Relaxed point defects in NbMnSi (P-62m)

Each is one defect in a periodic cell, named by the atoms that it adds and removes. Nearby atoms may have rearranged, and its site needn't be the most stable one. Unless it was free, the lattice is the bulk crystal's, which may come from another functional.

One Nb vacancy (Mn24Nb23Si24, net moment 0.9 μB), relaxed in r2SCAN:
71
Lattice="-3.2466 5.6233 -7.0747 0 0 14.1494 9.7454 5.6265 0" pbc="T T T"
Si -0.007 3.758 -3.54
Mn -1.64 5.649 -3.53
Mn 2.444 7.018 -3.533
Si 0.001 7.498 -3.535
Si 6.494 7.511 -3.54
Si 3.251 9.374 -3.535
Mn 5.673 9.87 -3.53
Nb -1.924 3.331 -1.784
Nb 0.588 5.622 -1.765
Si 3.259 5.607 -1.763
Nb 4.582 7.928 -1.765
Mn -0.797 1.379 -0.025
Si 3.241 1.876 -0.004
Si -0.026 3.733 0.007
Si 6.499 3.757 -0.004
Mn 2.421 4.211 -0.002
Mn -1.634 5.606 -0.024
Mn 4.887 5.635 -0.002
Mn 2.445 7.017 0.008
Si 6.524 7.515 0.007
Mn 5.707 9.844 -0.024
Nb 1.351 2.319 1.76
Mn -1.873 3.244 1.807
Nb 4.596 3.291 1.768
Si -3.226 5.587 1.766
Nb 0.589 5.615 1.768
Si 3.264 5.598 1.767
Nb 7.061 5.615 1.76
Nb 4.587 7.924 1.768
Si -0.048 0.083 1.862
Si -0.002 3.721 3.54
Mn 2.434 4.214 3.544
Mn -1.606 5.597 3.52
Mn 4.878 5.625 3.544
Mn 2.446 7.016 3.533
Si 6.523 7.488 3.54
Mn 5.7 9.815 3.52
Si -0.057 0.098 5.222
Nb 1.348 2.328 5.307
Nb -1.887 3.267 5.33
Nb 4.591 3.3 5.309
Si -3.219 5.575 5.281
Nb 0.585 5.632 5.303
Si 3.256 5.613 5.309
Nb 7.055 5.623 5.307
Nb 4.575 7.936 5.303
Mn -0.801 1.387 7.093
Si 3.241 1.877 7.078
Si 0.005 3.75 7.085
Si 6.499 3.758 7.078
Mn 2.429 4.215 7.077
Mn -1.64 5.61 7.095
Mn 4.88 5.631 7.077
Mn 2.445 7.018 7.073
Si 6.494 7.497 7.085
Mn 5.706 9.851 7.095
Nb 1.323 2.299 8.847
Nb -1.918 3.32 8.839
Nb 4.592 3.299 8.844
Nb 0.59 5.632 8.847
Si 3.258 5.609 8.843
Nb 7.093 5.63 8.847
Nb 4.573 7.931 8.847
Mn -0.803 1.389 10.613
Si 3.244 1.878 10.612
Si 6.496 3.756 10.612
Mn 2.43 4.218 10.611
Mn 4.877 5.631 10.611
Nb 1.316 2.304 12.378
Nb 4.589 3.303 12.382
Nb 7.091 5.639 12.378

One Mn vacancy (Mn23Nb24Si24, net moment 3 μB), relaxed in r2SCAN:
71
Lattice="-3.2466 5.6233 -7.0747 0 0 14.1494 9.7454 5.6265 0" pbc="T T T"
Si 0.004 7.499 -7.075
Si 3.249 9.372 -7.075
Mn -1.635 5.614 -3.56
Mn 5.701 9.849 -3.56
Mn 2.447 7.014 -3.532
Nb -1.894 3.28 -1.779
Si -3.231 5.597 -1.764
Nb 0.587 5.63 -1.766
Si 3.26 5.606 -1.764
Nb 4.576 7.933 -1.766
Si -0.006 3.718 0
Mn 2.424 4.211 0
Mn -1.613 5.618 0
Mn 4.887 5.633 0
Mn 2.446 7.017 0
Si 6.529 7.49 0
Mn 5.687 9.832 0
Si -0.059 0.102 1.674
Nb 1.359 2.325 1.776
Nb -1.894 3.28 1.779
Nb 4.596 3.292 1.77
Si -3.231 5.597 1.764
Nb 0.587 5.63 1.766
Si 3.26 5.606 1.764
Nb 7.052 5.612 1.776
Nb 4.576 7.933 1.766
Mn -0.802 1.388 3.544
Si 3.245 1.876 3.542
Si 0.002 3.747 3.544
Si 6.498 3.755 3.542
Mn 2.429 4.216 3.535
Mn 4.88 5.631 3.535
Mn 2.447 7.014 3.532
Si 6.499 7.499 3.544
Mn -1.635 5.614 3.56
Mn 5.701 9.849 3.56
Nb 1.324 2.305 5.31
Nb -1.916 3.319 5.302
Nb 4.592 3.299 5.306
Nb 0.593 5.626 5.309
Si 3.261 5.604 5.305
Nb 7.088 5.632 5.31
Nb 4.577 7.926 5.309
Mn -0.805 1.394 7.075
Si 3.247 1.879 7.075
Si -0.01 3.756 7.075
Si 6.494 3.754 7.075
Mn 2.429 4.218 7.075
Mn 4.878 5.632 7.075
Mn -1.636 5.652 7.075
Mn 2.445 7.019 7.075
Si 6.497 7.514 7.075
Mn 5.669 9.869 7.075
Nb 1.324 2.305 8.84
Nb -1.916 3.319 8.848
Nb 4.592 3.299 8.843
Nb 0.593 5.626 8.84
Si 3.261 5.604 8.844
Nb 7.088 5.632 8.84
Nb 4.577 7.926 8.84
Mn -0.802 1.388 10.605
Si 3.245 1.876 10.608
Si 0.002 3.747 10.605
Si 6.498 3.755 10.608
Mn 2.429 4.216 10.614
Mn 4.88 5.631 10.614
Si 6.499 7.499 10.605
Nb 1.359 2.325 12.373
Nb 4.596 3.292 12.38
Nb 7.052 5.612 12.373
Si -0.059 0.102 12.475

One Si vacancy (Mn24Nb24Si23, net moment 0.9 μB), relaxed in r2SCAN:
71
Lattice="-3.2466 5.6233 -7.0747 0 0 14.1494 9.7454 5.6265 0" pbc="T T T"
Mn -1.684 5.611 -3.728
Mn 5.728 9.891 -3.728
Mn 2.443 7.022 -3.547
Nb -1.907 3.302 -1.787
Si -3.229 5.594 -1.826
Nb 0.575 5.634 -1.785
Si 3.251 5.623 -1.765
Nb 4.578 7.946 -1.785
Si 3.24 1.885 0.006
Si -0.018 3.766 -0.011
Si 6.493 3.763 0.006
Mn 2.416 4.229 0.003
Mn -1.634 5.632 -0.017
Mn 4.875 5.649 0.003
Mn 2.439 7.029 -0.009
Si 6.493 7.525 -0.011
Mn 5.685 9.858 -0.017
Mn -0.761 1.319 0.18
Nb 1.347 2.411 1.769
Nb -1.918 3.322 1.769
Nb 4.588 3.307 1.769
Nb 0.572 5.648 1.769
Si 3.249 5.625 1.769
Nb 6.984 5.666 1.769
Nb 4.568 7.955 1.769
Mn -0.761 1.319 3.357
Si 3.24 1.885 3.531
Si -0.018 3.766 3.548
Si 6.493 3.763 3.531
Mn 2.416 4.229 3.534
Mn 4.875 5.649 3.534
Mn 2.439 7.029 3.546
Si 6.493 7.525 3.548
Mn -1.634 5.632 3.555
Mn 5.685 9.858 3.555
Nb 1.322 2.307 5.293
Nb -1.907 3.302 5.325
Nb 4.586 3.309 5.295
Nb 0.575 5.634 5.323
Si 3.251 5.623 5.303
Nb 7.087 5.635 5.293
Nb 4.578 7.946 5.323
Si -3.229 5.594 5.363
Mn -0.796 1.378 7.034
Si 3.241 1.884 7.064
Si 0.009 3.742 7.075
Si 6.494 3.762 7.064
Mn 2.431 4.218 7.062
Mn 4.877 5.63 7.062
Mn 2.443 7.022 7.084
Si 6.501 7.49 7.075
Mn -1.684 5.611 7.266
Mn 5.728 9.891 7.266
Si 0 0.001 8.843
Nb 1.333 2.297 8.843
Nb -1.869 3.238 8.843
Nb 4.595 3.295 8.843
Nb 0.604 5.631 8.843
Si 3.268 5.593 8.843
Nb 7.089 5.621 8.843
Nb 4.567 7.919 8.843
Si 3.241 1.884 10.623
Si 0.009 3.742 10.612
Si 6.494 3.762 10.623
Mn 2.431 4.218 10.624
Mn 4.877 5.63 10.624
Si 6.501 7.49 10.612
Mn -0.796 1.378 10.652
Nb 1.322 2.307 12.393
Nb 4.586 3.309 12.391
Nb 7.087 5.635 12.393
